Relaxed point defects in BeTe (F-43m)

Each is one defect in a periodic cell, named by the atoms that it adds and removes. Nearby atoms may have rearranged, and its site needn't be the most stable one. Unless it was free, the lattice is the bulk crystal's, which may come from another functional.

Pb in place of one Te atom (Be27PbTe26, charge -2), relaxed in r2SCAN:
54
Lattice="-8.4875 0 8.4875 0 8.4875 8.4875 -8.4875 8.4875 0" pbc="T T T"
Be -5.651 2.83 2.835
Be -8.491 5.677 2.834
Be -11.294 8.476 2.833
Te -4.239 4.257 4.242
Te -7.065 7.081 4.239
Te -9.905 9.917 4.245
Be -8.489 8.479 5.637
Be -8.484 2.825 5.692
Be -5.696 5.665 5.653
Be -14.138 8.479 5.683
Be -11.313 11.283 5.657
Te -7.052 4.249 7.072
Te -9.897 7.068 7.069
Te -4.236 7.081 7.068
Te -12.722 9.92 7.069
Te -7.07 9.906 7.069
Te -9.904 12.746 7.071
Be -11.281 2.825 8.486
Be -8.484 5.622 8.487
Be -14.137 5.676 8.48
Be -16.919 8.534 8.541
Be -11.332 8.474 8.48
Be -5.652 8.477 8.485
Be -14.176 11.275 8.519
Be -8.489 11.319 8.481
Be -11.313 14.15 8.531
Te -9.9 4.248 9.92
Te -12.736 7.083 9.907
Te -7.072 7.069 9.905
Pb -15.559 9.937 9.898
Te -9.905 9.909 9.898
Te -4.238 9.905 9.901
Te -12.728 12.73 9.884
Te -7.07 12.738 9.901
Te -9.897 15.57 9.89
Be -11.318 5.667 11.272
Be -14.199 8.535 11.261
Be -8.492 8.48 11.319
Be -16.939 11.274 11.282
Be -11.339 11.317 11.324
Be -14.137 14.111 11.317
Te -9.901 7.076 12.736
Te -12.741 9.897 12.719
Te -7.07 9.903 12.734
Te -15.572 12.734 12.725
Te -9.893 12.73 12.734
Te -12.731 15.562 12.732
Be -11.316 8.539 14.14
Be -14.141 11.317 14.116
Be -16.927 14.147 14.149
Be -11.315 14.133 14.146
Te -9.892 9.889 15.566
Te -12.729 12.727 15.563
Te -15.569 15.57 15.565

Pb in place of one Te atom (Be27PbTe26, charge +2), relaxed in r2SCAN:
54
Lattice="-8.4875 0 8.4875 0 8.4875 8.4875 -8.4875 8.4875 0" pbc="T T T"
Be -8.466 5.655 2.82
Be -2.824 5.65 2.864
Be -5.472 8.442 3.023
Be -0.312 3.159 3.133
Te -4.242 4.233 4.243
Te -9.89 9.852 4.235
Te -7.057 7.066 4.265
Be -2.828 2.86 5.66
Be -5.621 5.649 5.663
Be -0.031 5.648 5.655
Be -11.316 5.664 5.655
Be -8.449 8.475 5.697
Be -2.828 8.466 5.654
Be -5.643 11.299 5.702
Te -7.114 4.249 7.058
Te -9.898 7.077 7.074
Te -4.243 7.076 7.076
Te -12.741 9.849 7.084
Te -7.065 9.904 7.083
Te -9.9 12.724 7.076
Be -5.356 3.156 8.174
Be -2.827 5.655 8.449
Be -8.472 5.694 8.499
Be -11.277 8.474 8.524
Be -5.654 8.483 8.491
Be -8.475 11.307 8.494
Be -2.869 11.301 8.473
Be -5.669 14.139 8.501
Te -9.911 4.249 9.856
Te -12.717 7.068 9.911
Te -7.073 7.086 9.902
Pb -15.541 9.402 9.907
Te -9.89 9.907 9.904
Te -4.248 9.908 9.897
Te -12.724 12.729 9.945
Te -7.073 12.736 9.901
Te -9.899 15.566 9.89
Be -5.667 5.697 11.302
Be -8.484 8.485 11.316
Be -2.859 8.478 11.279
Be -11.27 11.298 11.332
Be -5.664 11.308 11.307
Te -9.894 7.072 12.729
Te -7.074 9.908 12.722
Te -15.515 12.73 12.732
Te -9.892 12.764 12.722
Te -12.731 15.572 12.725
Te -12.675 9.938 12.787
Be -5.691 8.476 14.108
Be -8.498 11.302 14.1
Te -9.963 9.943 15.494
Te -12.736 12.763 15.566
Te -15.571 15.563 15.551
Be -8.669 8.474 16.776

Pb in place of one Te atom (Be27PbTe26, charge +1, atomic moments summing to 0.5 μB), relaxed in r2SCAN:
54
Lattice="-8.4875 0 8.4875 0 8.4875 8.4875 -8.4875 8.4875 0" pbc="T T T"
Be -5.661 5.654 0.011
Be -8.471 5.668 2.821
Be -2.822 5.647 2.854
Be -5.534 8.456 2.963
Be -0.283 3.139 3.108
Te -4.242 4.234 4.247
Te -9.885 9.855 4.229
Te -7.052 7.07 4.259
Be -2.836 2.851 5.667
Be -5.648 5.656 5.661
Be -0.023 5.652 5.659
Be -8.448 8.467 5.683
Be -2.826 8.469 5.663
Be -5.631 11.288 5.68
Te -7.09 4.263 7.055
Te -9.903 7.081 7.073
Te -4.247 7.07 7.078
Te -12.752 9.881 7.094
Te -7.065 9.907 7.074
Te -9.905 12.724 7.074
Be -5.594 2.983 8.399
Be -0.121 8.479 8.361
Be -8.467 5.684 8.478
Be -2.826 5.663 8.478
Be -11.299 8.479 8.509
Be -5.654 8.484 8.487
Be -8.482 11.306 8.492
Be -2.85 11.292 8.463
Pb -15.39 9.581 9.768
Te -9.904 4.248 9.855
Te -12.706 7.06 9.914
Te -7.07 7.081 9.9
Te -9.905 9.91 9.906
Te -4.244 9.909 9.895
Te -12.722 12.743 9.911
Te -7.072 12.733 9.901
Te -9.904 15.568 9.89
Be -5.647 5.682 11.295
Be -8.482 8.491 11.311
Be -2.851 8.471 11.282
Be -11.303 11.313 11.326
Be -5.66 11.308 11.312
Te -9.891 7.073 12.723
Te -7.075 9.91 12.73
Te -15.514 12.735 12.732
Te -9.895 12.755 12.719
Te -12.733 15.57 12.729
Te -12.677 9.91 12.771
Be -5.675 8.483 14.127
Be -8.495 11.317 14.126
Be -11.313 14.146 14.14
Te -9.937 9.919 15.509
Te -15.563 15.556 15.545
Te -12.735 12.75 15.562

Pb in place of one Te atom (Be64PbTe63, atomic moments summing to 1 μB), relaxed in r2SCAN:
128
Lattice="-11.3166 0 11.3166 0 11.3166 11.3166 -11.3166 11.3166 0" pbc="T T T"
Be -8.492 8.502 0.011
Be -5.658 2.827 2.829
Be -2.833 5.658 2.825
Be -11.305 8.502 2.824
Be -5.65 8.481 2.832
Be -0.078 2.897 2.893
Te -4.242 4.243 4.244
Te -7.073 7.069 4.243
Te -12.73 12.716 4.242
Te -9.886 9.897 4.259
Be -8.487 2.827 5.658
Be -2.831 2.83 5.662
Be -11.316 5.663 5.656
Be -5.658 5.657 5.658
Be -14.143 8.486 5.656
Be -8.484 8.479 5.668
Be -2.826 8.482 5.657
Be -11.302 11.307 5.663
Be -5.636 11.316 5.68
Be -8.475 14.135 5.672
Be -11.312 16.972 5.66
Te -7.073 4.243 7.075
Te -9.899 7.072 7.073
Te -4.243 7.069 7.074
Te -12.731 9.902 7.073
Te -7.068 9.9 7.078
Te -15.56 12.728 7.073
Te -9.901 12.729 7.078
Te -12.73 15.56 7.071
Be -5.655 2.83 8.485
Be -14.146 5.659 8.487
Be -8.492 5.659 8.483
Be -16.976 8.485 8.49
Be -11.315 8.483 8.485
Be -5.659 8.482 8.491
Be -0.001 8.484 8.484
Be -14.143 11.313 8.49
Be -8.485 11.311 8.491
Be -2.848 11.317 8.468
Be -11.315 14.144 8.488
Be -5.656 14.141 8.486
Be -14.144 16.974 8.488
Be -8.487 16.979 8.49
Te -9.915 4.242 9.896
Te -12.729 7.074 9.904
Te -7.073 7.064 9.904
Te -15.561 9.903 9.902
Te -9.905 9.899 9.903
Te -4.245 9.901 9.9
Te -18.391 12.716 9.902
Te -12.731 12.732 9.902
Te -7.073 12.731 9.904
Te -15.561 15.56 9.902
Te -9.901 15.562 9.9
Te -12.729 18.387 9.903
Be -8.426 2.897 11.237
Be -16.977 5.663 11.317
Be -11.313 5.663 11.32
Be -14.148 8.483 11.318
Be -8.484 8.486 11.314
Be -2.831 8.485 11.314
Be -16.97 11.308 11.331
Be -11.316 11.315 11.317
Be -5.661 11.311 11.315
Be -14.145 14.144 11.318
Be -8.488 14.146 11.317
Be -2.843 14.14 11.306
Be -16.973 16.971 11.32
Be -11.314 16.973 11.319
Te -12.736 4.242 12.717
Te -15.56 7.072 12.734
Te -9.902 7.08 12.731
Te -18.376 9.9 12.747
Te -12.729 9.898 12.728
Te -7.073 9.898 12.734
Pb -21.2 12.582 12.748
Te -15.554 12.729 12.733
Te -9.901 12.731 12.731
Te -4.248 12.73 12.729
Te -18.393 15.552 12.745
Te -12.733 15.562 12.732
Te -7.07 15.561 12.73
Te -15.56 18.389 12.729
Te -9.901 18.391 12.732
Te -12.733 21.227 12.721
Be -8.491 5.663 14.142
Be -11.319 8.485 14.149
Be -14.141 11.311 14.148
Be -8.487 11.314 14.146
Be -2.834 11.309 14.135
Be -11.316 14.146 14.145
Be -14.143 16.979 14.146
Be -8.488 16.972 14.145
Be -16.972 19.8 14.145
Be -19.716 11.331 14.238
Be -16.962 14.135 14.157
Te -12.729 7.064 15.56
Te -15.555 9.9 15.564
Te -9.899 9.898 15.559
Te -18.335 12.739 15.615
Te -12.729 12.732 15.559
Te -7.072 12.731 15.56
Te -21.204 15.552 15.558
Te -15.555 15.566 15.561
Te -9.903 15.56 15.562
Te -18.392 18.391 15.558
Te -12.726 18.398 15.555
Te -15.561 21.219 15.56
Be -11.318 11.311 16.972
Be -5.66 11.314 16.973
Be -14.147 14.141 16.976
Be -16.975 16.975 16.974
Be -19.805 19.8 16.977
Te -12.733 9.901 18.388
Te -15.559 12.727 18.39
Te -9.904 12.731 18.384
Te -18.388 15.566 18.395
Te -12.733 15.567 18.382
Te -21.221 18.388 18.389
Te -15.561 18.392 18.389
Te -18.389 21.218 18.388
Be -8.498 11.309 19.797
Be -11.327 14.141 19.789
Te -12.782 12.745 21.167
Te -15.566 15.566 21.217
Te -18.395 18.397 21.224
Te -21.228 21.226 21.215
Be -11.402 11.35 22.543

Pb in place of one Te atom (Be64PbTe63, charge -1, atomic moments summing to 0.5 μB), relaxed in r2SCAN:
128
Lattice="-11.3166 0 11.3166 0 11.3166 11.3166 -11.3166 11.3166 0" pbc="T T T"
Be -5.653 2.825 2.827
Be -8.487 5.659 2.83
Be -11.317 8.495 2.83
Be -14.123 11.312 2.816
Be -8.481 11.296 2.848
Te -4.236 4.238 4.241
Te -7.068 7.066 4.249
Te -12.687 12.739 4.201
Te -9.892 9.877 4.262
Be -11.303 11.312 5.639
Be -14.125 14.128 5.639
Be -8.49 2.825 5.664
Be -5.656 5.647 5.66
Be -14.144 8.487 5.657
Be -8.497 8.476 5.665
Be -16.972 11.312 5.661
Te -7.074 4.239 7.079
Te -9.907 7.071 7.077
Te -4.243 7.069 7.073
Te -12.731 9.911 7.066
Te -7.071 9.9 7.074
Te -15.56 12.732 7.073
Te -9.899 12.732 7.069
Te -12.729 15.555 7.066
Be -11.325 2.821 8.504
Be -8.501 5.66 8.488
Be -16.977 8.487 8.49
Be -11.321 8.491 8.482
Be -5.66 8.487 8.489
Be -19.816 11.314 8.512
Be -14.148 11.312 8.487
Be -8.486 11.314 8.482
Be -16.994 14.128 8.507
Be -11.313 14.141 8.483
Be -14.147 16.963 8.486
Te -9.914 4.267 9.894
Te -12.737 7.084 9.897
Te -7.074 7.074 9.903
Te -15.569 9.912 9.904
Te -9.903 9.904 9.9
Te -4.244 9.9 9.9
Te -18.434 12.745 9.946
Te -12.731 12.732 9.902
Te -7.072 12.731 9.902
Te -15.567 15.555 9.904
Te -9.901 15.56 9.902
Te -12.736 18.383 9.897
Be -11.323 5.668 11.309
Be -19.804 8.497 11.317
Be -14.152 8.491 11.312
Be -8.487 8.486 11.317
Be -16.999 11.315 11.33
Be -11.317 11.314 11.316
Be -5.651 11.315 11.316
Be -0.013 11.295 11.306
Be -14.151 14.141 11.32
Be -8.485 14.144 11.315
Be -16.975 16.975 11.331
Be -11.317 16.976 11.316
Be -14.152 19.792 11.327
Be -8.546 2.916 11.373
Te -12.732 4.26 12.718
Te -15.556 7.07 12.727
Te -9.902 7.08 12.731
Te -18.377 9.882 12.745
Te -12.733 9.905 12.731
Te -7.07 9.905 12.732
Pb -21.207 12.608 12.719
Te -15.566 12.733 12.734
Te -9.902 12.732 12.731
Te -4.239 12.733 12.729
Te -18.383 15.583 12.744
Te -12.732 15.56 12.732
Te -7.072 15.56 12.731
Te -15.564 18.387 12.736
Te -9.902 18.389 12.731
Te -12.748 21.195 12.719
Be -11.264 2.91 14.1
Be -14.142 5.656 14.132
Be -16.969 8.477 14.136
Be -11.316 8.487 14.146
Be -14.152 11.315 14.147
Be -8.486 11.314 14.148
Be -11.318 14.144 14.149
Be -16.991 14.137 14.155
Be -19.794 16.986 14.153
Be -14.148 16.972 14.152
Be -16.968 19.808 14.151
Te -12.729 7.073 15.559
Te -15.559 9.9 15.562
Te -9.902 9.905 15.563
Te -18.377 12.717 15.574
Te -12.731 12.731 15.561
Te -7.073 12.732 15.561
Te -21.202 15.579 15.565
Te -15.564 15.559 15.561
Te -9.903 15.56 15.561
Te -18.382 18.402 15.567
Te -12.731 18.388 15.561
Te -15.552 21.228 15.56
Be -14.144 8.487 16.973
Be -16.971 11.33 16.979
Be -11.317 11.315 16.982
Be -19.792 14.136 16.962
Be -14.147 14.147 16.978
Be -22.618 16.974 16.973
Be -16.972 16.974 16.977
Be -11.321 16.972 16.979
Be -19.798 19.808 16.982
Te -12.733 9.9 18.388
Te -15.56 12.736 18.39
Te -9.904 12.733 18.395
Te -18.388 15.559 18.387
Te -12.732 15.559 18.394
Te -21.214 18.387 18.385
Te -15.561 18.395 18.39
Te -18.39 21.229 18.398
Be -14.149 11.331 19.801
Be -16.972 14.146 19.803
Be -19.798 16.972 19.802
Be -14.147 16.974 19.803
Be -22.623 19.793 19.798
Te -12.743 12.717 21.206
Te -15.556 15.559 21.219
Te -18.39 18.389 21.22
Te -21.231 21.197 21.203
Be -14.129 14.135 22.624
Be -16.971 16.972 22.629
